Relaxed structures from a DFT study of the etch step (*Ge)GeCl3 + HCl(g) → *GeH + GeCl4(g) (HCl breaking the last Ge-Ge back bond; once the site has reacted with 2 HCl) on Ge(100)-(2×1), with one Cl on each dimer atom

They can include metastable forms and reference structures, such as a clean host or a free molecule. Learned potentials proposed many of the starting structures, and made any amorphous part.

A slab (9 Cl, 56 Ge and 17 H atoms), relaxed in r2SCAN+rVV10 with the first 32 atoms held:
82
Lattice="11.3135 0 0 0 11.3135 0 0 0 25" pbc="T T F"
H 3.676 0.848 6.005
H 9.331 0.846 6
H 4.809 1.98 6.005
H 10.467 1.982 6
H 0.846 3.674 6
H 6.505 3.676 6.005
H 1.982 4.811 6
H 7.637 4.809 6.005
H 3.674 6.503 6
H 9.333 6.505 6.005
H 4.811 7.639 6
H 10.465 7.637 6.005
H 0.848 9.333 6.005
H 6.503 9.331 6
H 1.98 10.465 6.005
H 7.639 10.467 6
Ge 2.828 0 6.937
Ge 8.485 0 6.937
Ge 0 2.828 6.937
Ge 5.657 2.828 6.937
Ge 2.828 5.657 6.937
Ge 8.485 5.657 6.937
Ge 0 8.485 6.937
Ge 5.657 8.485 6.937
Ge 1.414 1.414 8.351
Ge 7.071 1.414 8.351
Ge 4.243 4.243 8.351
Ge 9.899 4.243 8.351
Ge 1.414 7.071 8.351
Ge 7.071 7.071 8.351
Ge 4.243 9.899 8.351
Ge 9.899 9.899 8.351
Ge 11.298 0.016 9.755
Ge 8.505 2.808 9.757
Ge 2.824 2.85 9.754
Ge 0.009 5.649 9.754
Ge 5.634 5.68 9.767
Ge 2.85 8.463 9.764
Ge 8.463 8.49 9.754
Ge 5.664 11.305 9.754
Ge 4.255 1.434 11.117
Ge 7.073 4.241 11.098
Ge 9.88 7.058 11.117
Ge 1.416 9.898 11.097
Ge 9.903 1.411 11.233
Ge 1.448 4.281 11.206
Ge 7.033 9.866 11.206
Ge 4.242 7.072 11.265
Ge 2.84 0 12.467
Ge 5.691 2.84 12.51
Ge 8.473 5.623 12.509
Ge 0.001 8.473 12.467
Ge 0.058 2.855 12.615
Ge 8.459 11.255 12.615
Ge 2.826 5.673 12.732
Ge 5.641 8.489 12.732
Ge 1.486 1.394 13.955
Ge 7.017 1.366 13.96
Ge 4.302 4.167 14.042
Ge 9.948 4.297 13.959
Ge 7.147 7.013 14.042
Ge 9.921 9.829 13.954
Ge 1.355 7.181 14.059
Ge 4.134 9.96 14.059
Ge 8.277 3.037 15.161
H 7.183 4.131 15.189
Ge 0.408 10.907 15.166
Ge 5.132 0.51 15.28
Ge 3.344 2.293 15.279
Ge 10.805 6.182 15.279
Ge 9.021 7.97 15.278
Ge 2.161 9.153 15.301
Ge 5.682 5.633 15.458
Cl 4.217 7.097 16.137
Cl 11.153 0.161 17.155
Cl 8.743 2.572 17.191
Cl 5.678 0.009 17.296
Cl 2.808 2.829 17.289
Cl 11.305 5.636 17.295
Cl 8.484 8.507 17.288
Cl 6.297 5.019 17.435
Cl 2.279 9.034 17.458

A slab (10 Cl, 56 Ge and 18 H atoms), relaxed in r2SCAN+rVV10 with the first 32 atoms held:
84
Lattice="11.3135 0 0 0 11.3135 0 0 0 25" pbc="T T F"
H 3.676 0.848 6.005
H 9.331 0.846 6
H 4.809 1.98 6.005
H 10.467 1.982 6
H 0.846 3.674 6
H 6.505 3.676 6.005
H 1.982 4.811 6
H 7.637 4.809 6.005
H 3.674 6.503 6
H 9.333 6.505 6.005
H 4.811 7.639 6
H 10.465 7.637 6.005
H 0.848 9.333 6.005
H 6.503 9.331 6
H 1.98 10.465 6.005
H 7.639 10.467 6
Ge 2.828 0 6.937
Ge 8.485 0 6.937
Ge 0 2.828 6.937
Ge 5.657 2.828 6.937
Ge 2.828 5.657 6.937
Ge 8.485 5.657 6.937
Ge 0 8.485 6.937
Ge 5.657 8.485 6.937
Ge 1.414 1.414 8.351
Ge 7.071 1.414 8.351
Ge 4.243 4.243 8.351
Ge 9.899 4.243 8.351
Ge 1.414 7.071 8.351
Ge 7.071 7.071 8.351
Ge 4.243 9.899 8.351
Ge 9.899 9.899 8.351
Ge 0.038 5.631 9.741
Ge 5.657 0.02 9.768
Ge 11.297 0.012 9.758
Ge 2.826 2.848 9.767
Ge 8.492 2.807 9.758
Ge 5.624 5.676 9.761
Ge 2.846 8.45 9.753
Ge 8.471 8.501 9.753
Ge 7.064 4.253 11.099
Ge 9.941 7.071 11.066
Ge 1.422 9.881 11.086
Ge 9.898 1.415 11.228
Ge 4.257 1.469 11.173
Ge 1.434 4.249 11.234
Ge 7.05 9.91 11.196
Ge 4.214 7.047 11.258
Ge 8.535 5.648 12.406
Ge 0.027 8.456 12.481
Ge 2.834 11.285 12.461
Ge 5.694 2.903 12.601
Ge 5.64 8.498 12.632
Ge 8.466 11.3 12.646
Ge 0.025 2.828 12.654
Ge 2.789 5.651 12.771
Ge 7.142 7.018 13.839
Ge 9.907 9.797 13.939
Ge 1.421 1.287 13.959
Ge 7.037 1.433 14.021
Ge 9.875 4.295 13.951
Ge 4.172 9.918 14.009
Ge 1.325 7.126 14.124
Ge 4.188 4.142 14.174
H 6.302 5.903 14.46
Ge 5.158 0.456 15.249
Ge 8.923 7.96 15.205
Ge 0.424 10.762 15.214
Ge 3.272 2.118 15.289
Ge 8.223 3.128 15.285
Ge 10.681 6.184 15.277
Ge 2.26 9.066 15.297
H 7.204 4.209 15.659
Ge 4.62 5.274 16.348
Cl 5.453 7.236 16.685
Cl 2.571 5.511 16.961
Cl 9.011 2.376 17.128
Cl 8.491 8.598 17.21
Cl 2.612 2.154 17.337
Cl 11.206 11.134 17.256
Cl 5.713 11.255 17.26
Cl 10.754 5.674 17.37
Cl 2.612 8.927 17.41
Cl 5.561 4.012 17.807

A slab (10 Cl, 56 Ge and 18 H atoms), relaxed in r2SCAN+rVV10 with the first 32 atoms held:
84
Lattice="11.3135 0 0 0 11.3135 0 0 0 27.5" pbc="T T F"
H 3.676 0.848 6.005
H 9.331 0.846 6
H 4.809 1.98 6.005
H 10.467 1.982 6
H 0.846 3.674 6
H 6.505 3.676 6.005
H 1.982 4.811 6
H 7.637 4.809 6.005
H 3.674 6.503 6
H 9.333 6.505 6.005
H 4.811 7.639 6
H 10.465 7.637 6.005
H 0.848 9.333 6.005
H 6.503 9.331 6
H 1.98 10.465 6.005
H 7.639 10.467 6
Ge 2.828 0 6.937
Ge 8.485 0 6.937
Ge 0 2.828 6.937
Ge 5.657 2.828 6.937
Ge 2.828 5.657 6.937
Ge 8.485 5.657 6.937
Ge 0 8.485 6.937
Ge 5.657 8.485 6.937
Ge 1.414 1.414 8.351
Ge 7.071 1.414 8.351
Ge 4.243 4.243 8.351
Ge 9.899 4.243 8.351
Ge 1.414 7.071 8.351
Ge 7.071 7.071 8.351
Ge 4.243 9.899 8.351
Ge 9.899 9.899 8.351
Ge 0.037 5.632 9.741
Ge 5.657 0.02 9.767
Ge 11.297 0.012 9.758
Ge 2.825 2.848 9.767
Ge 8.492 2.807 9.758
Ge 5.624 5.676 9.761
Ge 2.846 8.45 9.753
Ge 8.471 8.501 9.753
Ge 7.063 4.253 11.099
Ge 9.94 7.071 11.066
Ge 1.421 9.881 11.086
Ge 9.898 1.416 11.228
Ge 4.257 1.469 11.172
Ge 1.434 4.25 11.233
Ge 7.049 9.91 11.196
Ge 4.213 7.047 11.258
Ge 8.535 5.647 12.406
Ge 0.026 8.456 12.48
Ge 2.834 11.284 12.46
Ge 5.694 2.903 12.6
Ge 5.639 8.498 12.632
Ge 8.466 11.3 12.645
Ge 0.025 2.829 12.654
Ge 2.789 5.652 12.771
Ge 7.141 7.017 13.838
Ge 9.906 9.797 13.938
Ge 1.422 1.289 13.958
Ge 7.038 1.432 14.02
Ge 9.874 4.294 13.952
Ge 4.17 9.918 14.009
Ge 1.324 7.127 14.123
Ge 4.188 4.143 14.172
H 6.3 5.902 14.458
Ge 5.157 0.456 15.248
Ge 8.921 7.961 15.204
Ge 0.423 10.764 15.212
Ge 3.272 2.119 15.288
Ge 8.22 3.129 15.285
Ge 10.68 6.185 15.277
Ge 2.257 9.067 15.297
H 7.2 4.21 15.653
Ge 4.619 5.277 16.346
Cl 5.449 7.241 16.677
Cl 2.569 5.511 16.956
Cl 9.001 2.384 17.134
Cl 8.487 8.597 17.209
Cl 2.614 2.156 17.336
Cl 11.201 11.139 17.252
Cl 5.711 11.254 17.259
Cl 10.754 5.675 17.37
Cl 2.606 8.928 17.41
Cl 5.561 4.018 17.805

A slab (11 Cl, 56 Ge and 19 H atoms), relaxed in r2SCAN+rVV10 with the first 32 atoms held:
86
Lattice="11.3135 0 0 0 11.3135 0 0 0 27.5" pbc="T T F"
H 3.676 0.848 6.005
H 9.331 0.846 6
H 4.809 1.98 6.005
H 10.467 1.982 6
H 0.846 3.674 6
H 6.505 3.676 6.005
H 1.982 4.811 6
H 7.637 4.809 6.005
H 3.674 6.503 6
H 9.333 6.505 6.005
H 4.811 7.639 6
H 10.465 7.637 6.005
H 0.848 9.333 6.005
H 6.503 9.331 6
H 1.98 10.465 6.005
H 7.639 10.467 6
Ge 2.828 0 6.937
Ge 8.485 0 6.937
Ge 0 2.828 6.937
Ge 5.657 2.828 6.937
Ge 2.828 5.657 6.937
Ge 8.485 5.657 6.937
Ge 0 8.485 6.937
Ge 5.657 8.485 6.937
Ge 1.414 1.414 8.351
Ge 7.071 1.414 8.351
Ge 4.243 4.243 8.351
Ge 9.899 4.243 8.351
Ge 1.414 7.071 8.351
Ge 7.071 7.071 8.351
Ge 4.243 9.899 8.351
Ge 9.899 9.899 8.351
Ge 0.038 5.629 9.743
Ge 5.653 0.022 9.764
Ge 11.298 0.02 9.754
Ge 8.499 2.809 9.759
Ge 2.814 2.853 9.772
Ge 5.63 5.67 9.762
Ge 2.844 8.453 9.754
Ge 8.474 8.49 9.752
Ge 7.08 4.256 11.105
Ge 9.938 7.055 11.075
Ge 1.422 9.897 11.082
Ge 9.924 1.439 11.233
Ge 4.251 1.474 11.167
Ge 4.202 7.03 11.249
Ge 7.04 9.896 11.177
Ge 1.415 4.245 11.255
Ge 8.559 5.62 12.444
Ge 0.032 8.458 12.461
Ge 2.822 11.308 12.467
Ge 5.696 2.907 12.585
Ge 5.622 8.482 12.61
Ge 8.478 11.297 12.583
Ge 0.019 2.85 12.727
Ge 2.786 5.638 12.784
Ge 7.141 7.023 13.812
Ge 9.902 9.815 13.891
Ge 1.469 1.331 14.022
Ge 7.05 1.396 13.95
Ge 4.147 9.897 13.973
Ge 9.858 4.292 14.086
Ge 1.307 7.129 14.116
Ge 4.213 4.142 14.196
H 6.354 5.908 14.497
Ge 5.216 0.384 15.184
Ge 8.884 8.019 15.169
Ge 0.427 10.761 15.154
Ge 3.397 2.088 15.338
Ge 8.111 3.088 15.302
Ge 10.651 6.277 15.316
Ge 2.243 9.062 15.297
H 7.014 4.141 15.491
Ge 4.619 5.434 16.304
Cl 5.236 7.514 16.385
Cl 0.247 3.11 16.55
H 0.014 1.87 16.918
Cl 2.584 5.528 16.993
Cl 8.397 8.665 17.156
Cl 5.783 11.073 17.159
Cl 11.114 11.175 17.21
Cl 8.452 2.324 17.282
Cl 2.484 8.98 17.432
Cl 3.171 2.1 17.482
Cl 10.802 6.129 17.463
Cl 5.756 4.53 17.872

A slab (11 Cl, 56 Ge and 19 H atoms), relaxed in r2SCAN+rVV10 with the first 32 atoms held:
86
Lattice="11.3135 0 0 0 11.3135 0 0 0 27.5" pbc="T T F"
H 3.676 0.848 6.005
H 9.331 0.846 6
H 4.809 1.98 6.005
H 10.467 1.982 6
H 0.846 3.674 6
H 6.505 3.676 6.005
H 1.982 4.811 6
H 7.637 4.809 6.005
H 3.674 6.503 6
H 9.333 6.505 6.005
H 4.811 7.639 6
H 10.465 7.637 6.005
H 0.848 9.333 6.005
H 6.503 9.331 6
H 1.98 10.465 6.005
H 7.639 10.467 6
Ge 2.828 0 6.937
Ge 8.485 0 6.937
Ge 0 2.828 6.937
Ge 5.657 2.828 6.937
Ge 2.828 5.657 6.937
Ge 8.485 5.657 6.937
Ge 0 8.485 6.937
Ge 5.657 8.485 6.937
Ge 1.414 1.414 8.351
Ge 7.071 1.414 8.351
Ge 4.243 4.243 8.351
Ge 9.899 4.243 8.351
Ge 1.414 7.071 8.351
Ge 7.071 7.071 8.351
Ge 4.243 9.899 8.351
Ge 9.899 9.899 8.351
Ge 0.039 5.629 9.744
Ge 5.652 0.022 9.764
Ge 11.298 0.02 9.755
Ge 8.501 2.807 9.758
Ge 2.814 2.853 9.771
Ge 5.63 5.67 9.76
Ge 2.842 8.454 9.754
Ge 8.475 8.489 9.752
Ge 7.083 4.257 11.1
Ge 9.94 7.057 11.075
Ge 1.42 9.897 11.085
Ge 9.926 1.44 11.235
Ge 4.244 1.47 11.165
Ge 4.203 7.032 11.246
Ge 7.042 9.896 11.175
Ge 1.417 4.244 11.256
Ge 8.563 5.618 12.44
Ge 0.028 8.462 12.466
Ge 2.814 11.309 12.473
Ge 5.696 2.905 12.572
Ge 5.622 8.481 12.606
Ge 8.483 11.293 12.582
Ge 0.025 2.848 12.733
Ge 2.782 5.646 12.782
Ge 7.14 7.02 13.804
Ge 7.051 1.398 13.936
Ge 9.905 9.82 13.901
Ge 1.451 1.314 14.04
Ge 4.14 9.889 13.968
Ge 9.867 4.298 14.085
Ge 1.307 7.138 14.12
Ge 4.203 4.129 14.178
H 6.342 5.9 14.473
Ge 5.227 0.37 15.17
Ge 8.874 8.022 15.169
Ge 0.402 10.768 15.21
Ge 3.405 2.066 15.315
Ge 8.118 3.085 15.287
Ge 10.646 6.284 15.318
Ge 2.232 9.077 15.303
H 7.029 4.142 15.498
Ge 4.647 5.403 16.298
Cl 5.236 7.487 16.38
Cl 0.202 3.043 16.643
H 1.194 3.87 16.759
Cl 2.603 5.562 17.04
Cl 8.496 2.295 17.246
Cl 8.362 8.645 17.155
Cl 5.784 11.087 17.156
Cl 11.087 11.11 17.232
Cl 2.521 8.986 17.432
Cl 3.202 2.14 17.464
Cl 10.811 6.16 17.469
Cl 5.776 4.516 17.88

A slab (11 Cl, 56 Ge and 19 H atoms), relaxed in r2SCAN+rVV10 with the first 32 atoms held:
86
Lattice="11.3135 0 0 0 11.3135 0 0 0 27.5" pbc="T T F"
H 3.676 0.848 6.005
H 9.331 0.846 6
H 4.809 1.98 6.005
H 10.467 1.982 6
H 0.846 3.674 6
H 6.505 3.676 6.005
H 1.982 4.811 6
H 7.637 4.809 6.005
H 3.674 6.503 6
H 9.333 6.505 6.005
H 4.811 7.639 6
H 10.465 7.637 6.005
H 0.848 9.333 6.005
H 6.503 9.331 6
H 1.98 10.465 6.005
H 7.639 10.467 6
Ge 2.828 0 6.937
Ge 8.485 0 6.937
Ge 0 2.828 6.937
Ge 5.657 2.828 6.937
Ge 2.828 5.657 6.937
Ge 8.485 5.657 6.937
Ge 0 8.485 6.937
Ge 5.657 8.485 6.937
Ge 1.414 1.414 8.351
Ge 7.071 1.414 8.351
Ge 4.243 4.243 8.351
Ge 9.899 4.243 8.351
Ge 1.414 7.071 8.351
Ge 7.071 7.071 8.351
Ge 4.243 9.899 8.351
Ge 9.899 9.899 8.351
Ge 8.467 8.498 9.745
Ge 5.653 0.028 9.762
Ge 11.286 0.018 9.753
Ge 8.483 2.812 9.763
Ge 2.83 2.853 9.766
Ge 0.048 5.629 9.753
Ge 5.633 5.666 9.771
Ge 2.853 8.442 9.752
Ge 7.051 4.234 11.135
Ge 9.917 7.055 11.063
Ge 1.417 9.883 11.056
Ge 9.882 1.417 11.23
Ge 4.261 1.48 11.173
Ge 7.038 9.906 11.172
Ge 1.473 4.262 11.257
Ge 4.238 7.052 11.265
Ge 8.523 5.64 12.438
Ge 0.015 8.458 12.435
Ge 2.821 11.293 12.42
Ge 0.02 2.848 12.626
Ge 5.645 8.521 12.638
Ge 8.44 11.275 12.632
Ge 5.687 2.883 12.659
Ge 2.867 5.657 12.821
Ge 1.421 1.315 13.894
Ge 7.156 7.045 13.866
Ge 9.895 9.78 13.904
Ge 9.884 4.281 13.96
Ge 4.13 9.938 13.99
Ge 7.004 1.349 14.06
Ge 1.311 7.124 14.056
Ge 4.276 4.166 14.309
H 6.272 6.019 14.575
Ge 8.241 3.055 15.247
Ge 8.965 7.954 15.232
Ge 2.155 9.105 15.198
Ge 0.368 10.827 15.15
Ge 5.071 0.443 15.312
Ge 3.203 2.164 15.3
Ge 10.732 6.166 15.276
H 7.16 4.12 15.45
Cl 5.276 8.045 16.171
Ge 5.15 4.808 16.662
H 4.254 8.399 16.935
Cl 2.177 2.41 17.18
Cl 9.028 2.538 17.166
Cl 8.603 8.664 17.225
Cl 11.133 11.187 17.19
Cl 11.167 5.703 17.328
Cl 5.604 11.079 17.288
Cl 2.404 8.912 17.38
Cl 6.926 5.736 17.492
Cl 5.452 2.88 17.59
Cl 3.424 5.627 17.648

A slab (11 Cl, 56 Ge and 19 H atoms), relaxed in r2SCAN+rVV10 with the first 32 atoms held:
86
Lattice="11.3135 0 0 0 11.3135 0 0 0 27.5" pbc="T T F"
H 3.676 0.848 6.005
H 9.331 0.846 6
H 4.809 1.98 6.005
H 10.467 1.982 6
H 0.846 3.674 6
H 6.505 3.676 6.005
H 1.982 4.811 6
H 7.637 4.809 6.005
H 3.674 6.503 6
H 9.333 6.505 6.005
H 4.811 7.639 6
H 10.465 7.637 6.005
H 0.848 9.333 6.005
H 6.503 9.331 6
H 1.98 10.465 6.005
H 7.639 10.467 6
Ge 2.828 0 6.937
Ge 8.485 0 6.937
Ge 0 2.828 6.937
Ge 5.657 2.828 6.937
Ge 2.828 5.657 6.937
Ge 8.485 5.657 6.937
Ge 0 8.485 6.937
Ge 5.657 8.485 6.937
Ge 1.414 1.414 8.351
Ge 7.071 1.414 8.351
Ge 4.243 4.243 8.351
Ge 9.899 4.243 8.351
Ge 1.414 7.071 8.351
Ge 7.071 7.071 8.351
Ge 4.243 9.899 8.351
Ge 9.899 9.899 8.351
Ge 2.811 2.847 9.749
Ge 5.673 11.307 9.74
Ge 11.295 0.017 9.758
Ge 8.509 2.81 9.763
Ge 11.302 5.649 9.783
Ge 5.64 5.676 9.754
Ge 2.857 8.457 9.756
Ge 8.476 8.493 9.757
Ge 4.231 1.402 11.086
Ge 7.05 4.228 11.098
Ge 1.411 9.879 11.081
Ge 9.911 1.42 11.248
Ge 1.422 4.246 11.22
Ge 4.263 7.07 11.245
Ge 9.835 7.051 11.175
Ge 7.107 9.94 11.189
Ge 5.656 2.798 12.459
Ge 0.009 8.475 12.479
Ge 2.818 11.297 12.455
Ge 8.383 5.606 12.584
Ge 5.687 8.564 12.619
Ge 8.505 -0.001 12.701
Ge 0.028 2.836 12.684
Ge 2.846 5.631 12.677
Ge 1.489 1.341 14.005
Ge 7.02 1.475 13.993
Ge 4.271 4.107 13.962
Ge 9.868 4.289 14.012
Ge 1.391 7.11 13.989
Ge 7.208 7.27 14.037
Ge 10.049 9.895 14.026
Ge 4.219 9.978 13.975
H 5.246 4.859 14.854
Ge 3.346 2.27 15.249
Ge 2.383 8.973 15.21
Ge 5.158 0.517 15.27
Ge 8.274 3.056 15.347
Ge 10.842 6.167 15.257
Ge 9.158 8.04 15.299
Ge 0.631 10.765 15.29
Cl 5.864 6.928 15.774
H 7.369 4.031 16.1
Cl 9.348 1.867 16.784
Cl 2.645 2.745 17.234
Cl 2.904 8.488 17.244
Cl 0.03 5.619 17.278
Cl 8.635 8.52 17.318
Cl 5.686 11.265 17.272
Cl 0.347 11.004 17.407
Ge 4.495 5.538 18.211
Cl 5.969 3.828 18.342
Cl 5.543 6.986 19.483
H 4.182 3.383 20.203
Cl 3.222 4.199 20.476

A slab (7 Cl, 55 Ge and 19 H atoms), relaxed in r2SCAN+rVV10 with the first 32 atoms held:
81
Lattice="11.3135 0 0 0 11.3135 0 0 0 27.5" pbc="T T F"
H 3.676 0.848 6.005
H 9.331 0.846 6
H 4.809 1.98 6.005
H 10.467 1.982 6
H 0.846 3.674 6
H 6.505 3.676 6.005
H 1.982 4.81 6
H 7.637 4.809 6.005
H 3.674 6.503 6
H 9.333 6.505 6.005
H 4.81 7.639 6
H 10.465 7.637 6.005
H 0.848 9.333 6.005
H 6.503 9.331 6
H 1.98 10.465 6.005
H 7.639 10.467 6
Ge 2.828 0 6.937
Ge 8.485 0 6.937
Ge 0 2.828 6.937
Ge 5.657 2.828 6.937
Ge 2.828 5.657 6.937
Ge 8.485 5.657 6.937
Ge 0 8.485 6.937
Ge 5.657 8.485 6.937
Ge 1.414 1.414 8.351
Ge 7.071 1.414 8.351
Ge 4.243 4.243 8.351
Ge 9.899 4.243 8.351
Ge 1.414 7.071 8.351
Ge 7.071 7.071 8.351
Ge 4.243 9.899 8.351
Ge 9.899 9.899 8.351
Ge 11.295 0.018 9.757
Ge 2.817 2.841 9.752
Ge 8.509 2.804 9.759
Ge 0.005 5.641 9.764
Ge 5.633 5.68 9.751
Ge 2.849 8.464 9.759
Ge 8.473 8.497 9.752
Ge 5.672 11.308 9.763
Ge 4.249 1.435 11.121
Ge 7.068 4.246 11.077
Ge 9.879 7.064 11.122
Ge 1.414 9.899 11.093
Ge 9.904 1.41 11.248
Ge 1.406 4.224 11.215
Ge 4.245 7.068 11.242
Ge 7.09 9.908 11.214
Ge 2.82 0.007 12.475
Ge 5.676 2.867 12.491
Ge 8.445 5.638 12.492
Ge 11.308 8.493 12.475
Ge 0.014 2.817 12.699
Ge 2.81 5.627 12.655
Ge 5.687 8.505 12.653
Ge 8.497 11.299 12.697
Ge 7.012 1.467 13.981
Ge 4.225 4.14 13.987
Ge 9.845 4.304 13.983
Ge 1.354 7.101 13.966
Ge 7.171 7.091 13.987
Ge 4.213 9.96 13.965
Ge 1.452 1.312 14.055
Ge 10.001 9.861 14.053
H 5.061 4.957 14.975
H 6.348 6.26 14.975
Ge 5.141 0.516 15.243
Ge 10.797 6.176 15.245
Ge 2.384 8.931 15.192
Ge 3.33 2.272 15.254
Ge 8.299 3.014 15.337
Ge 9.04 7.985 15.254
Ge 0.61 10.704 15.32
H 7.408 3.901 16.215
Cl 9.505 1.804 16.66
Cl 3.003 8.314 17.162
Cl 5.696 0.031 17.267
Cl 2.874 2.853 17.277
Cl 11.284 5.621 17.268
Cl 8.459 8.447 17.276
Cl 0.395 10.92 17.454

A molecule (4 Cl and 1 Ge atoms), relaxed in r2SCAN+rVV10:
5
pbc="F F F"
Ge -1.063 0.209 -0.294
Cl -1.898 0.157 1.686
Cl 2.927 -1.628 -0.125
Cl -0.803 2.3 -0.723
Cl 0.837 -1.039 -0.545

A slab (10 Cl, 56 Ge and 18 H atoms), relaxed in r2SCAN+rVV10 with the first 32 atoms held:
84
Lattice="11.3135 0 0 0 11.3135 0 0 0 30" pbc="T T F"
H 3.676 0.848 6.005
H 9.331 0.846 6
H 4.809 1.98 6.005
H 10.467 1.982 6
H 0.846 3.674 6
H 6.505 3.676 6.005
H 1.982 4.811 6
H 7.637 4.809 6.005
H 3.674 6.503 6
H 9.333 6.505 6.005
H 4.811 7.639 6
H 10.465 7.637 6.005
H 0.848 9.333 6.005
H 6.503 9.331 6
H 1.98 10.465 6.005
H 7.639 10.467 6
Ge 2.828 0 6.937
Ge 8.485 0 6.937
Ge 0 2.828 6.937
Ge 5.657 2.828 6.937
Ge 2.828 5.657 6.937
Ge 8.485 5.657 6.937
Ge 0 8.485 6.937
Ge 5.657 8.485 6.937
Ge 1.414 1.414 8.351
Ge 7.071 1.414 8.351
Ge 4.243 4.243 8.351
Ge 9.899 4.243 8.351
Ge 1.414 7.071 8.351
Ge 7.071 7.071 8.351
Ge 4.243 9.899 8.351
Ge 9.899 9.899 8.351
Ge 0.037 5.632 9.741
Ge 5.657 0.02 9.767
Ge 11.297 0.012 9.758
Ge 2.825 2.848 9.767
Ge 8.492 2.807 9.758
Ge 5.624 5.676 9.761
Ge 2.846 8.45 9.753
Ge 8.471 8.501 9.753
Ge 7.063 4.253 11.099
Ge 9.94 7.071 11.066
Ge 1.421 9.881 11.086
Ge 9.898 1.416 11.228
Ge 4.257 1.469 11.172
Ge 1.434 4.25 11.233
Ge 7.049 9.91 11.196
Ge 4.213 7.047 11.258
Ge 8.535 5.647 12.406
Ge 0.026 8.456 12.48
Ge 2.834 11.284 12.46
Ge 5.694 2.903 12.6
Ge 5.639 8.498 12.632
Ge 8.466 11.3 12.645
Ge 0.025 2.829 12.654
Ge 2.789 5.652 12.771
Ge 7.141 7.017 13.838
Ge 9.906 9.797 13.938
Ge 1.421 1.289 13.958
Ge 7.038 1.432 14.02
Ge 9.874 4.294 13.952
Ge 4.17 9.918 14.009
Ge 1.324 7.127 14.123
Ge 4.188 4.143 14.172
H 6.3 5.902 14.458
Ge 5.157 0.456 15.248
Ge 8.921 7.961 15.204
Ge 0.423 10.764 15.212
Ge 3.272 2.119 15.289
Ge 8.22 3.129 15.285
Ge 10.679 6.185 15.277
Ge 2.257 9.067 15.297
H 7.2 4.21 15.653
Ge 4.619 5.278 16.345
Cl 5.448 7.241 16.677
Cl 2.569 5.511 16.956
Cl 9.001 2.384 17.134
Cl 8.487 8.597 17.209
Cl 2.614 2.156 17.336
Cl 11.201 11.139 17.252
Cl 5.711 11.253 17.259
Cl 10.754 5.675 17.37
Cl 2.606 8.928 17.41
Cl 5.561 4.018 17.805

A slab (11 Cl, 56 Ge and 19 H atoms), relaxed in r2SCAN+rVV10 with the first 32 atoms held:
86
Lattice="11.3135 0 0 0 11.3135 0 0 0 30" pbc="T T F"
H 3.676 0.848 6.005
H 9.331 0.846 6
H 4.809 1.98 6.005
H 10.467 1.982 6
H 0.846 3.674 6
H 6.505 3.676 6.005
H 1.982 4.811 6
H 7.637 4.809 6.005
H 3.674 6.503 6
H 9.333 6.505 6.005
H 4.811 7.639 6
H 10.465 7.637 6.005
H 0.848 9.333 6.005
H 6.503 9.331 6
H 1.98 10.465 6.005
H 7.639 10.467 6
Ge 2.828 0 6.937
Ge 8.485 0 6.937
Ge 0 2.828 6.937
Ge 5.657 2.828 6.937
Ge 2.828 5.657 6.937
Ge 8.485 5.657 6.937
Ge 0 8.485 6.937
Ge 5.657 8.485 6.937
Ge 1.414 1.414 8.351
Ge 7.071 1.414 8.351
Ge 4.243 4.243 8.351
Ge 9.899 4.243 8.351
Ge 1.414 7.071 8.351
Ge 7.071 7.071 8.351
Ge 4.243 9.899 8.351
Ge 9.899 9.899 8.351
Ge 0.038 5.629 9.743
Ge 5.653 0.022 9.764
Ge 11.298 0.02 9.754
Ge 8.499 2.809 9.759
Ge 2.814 2.853 9.772
Ge 5.63 5.67 9.762
Ge 2.844 8.453 9.754
Ge 8.474 8.49 9.752
Ge 7.08 4.256 11.105
Ge 9.938 7.055 11.075
Ge 1.422 9.897 11.082
Ge 9.924 1.439 11.233
Ge 4.251 1.474 11.167
Ge 4.202 7.03 11.249
Ge 7.04 9.896 11.177
Ge 1.415 4.245 11.255
Ge 8.559 5.62 12.444
Ge 0.032 8.458 12.461
Ge 2.822 11.308 12.467
Ge 5.696 2.907 12.585
Ge 5.622 8.482 12.611
Ge 8.478 11.297 12.583
Ge 0.019 2.85 12.727
Ge 2.786 5.638 12.784
Ge 7.141 7.023 13.812
Ge 9.902 9.815 13.891
Ge 1.469 1.331 14.022
Ge 7.05 1.396 13.95
Ge 4.147 9.897 13.973
Ge 9.858 4.292 14.086
Ge 1.307 7.129 14.116
Ge 4.213 4.142 14.196
H 6.355 5.908 14.497
Ge 5.216 0.384 15.184
Ge 8.884 8.019 15.169
Ge 0.427 10.761 15.154
Ge 3.397 2.088 15.338
Ge 8.111 3.087 15.302
Ge 10.651 6.277 15.316
Ge 2.243 9.062 15.297
H 7.014 4.141 15.491
Ge 4.619 5.434 16.304
Cl 5.236 7.514 16.384
Cl 0.247 3.11 16.55
H 0.014 1.87 16.919
Cl 2.584 5.528 16.993
Cl 8.396 8.664 17.156
Cl 5.783 11.073 17.159
Cl 11.113 11.175 17.21
Cl 8.452 2.325 17.282
Cl 2.484 8.98 17.433
Cl 3.172 2.1 17.482
Cl 10.802 6.129 17.463
Cl 5.756 4.531 17.873
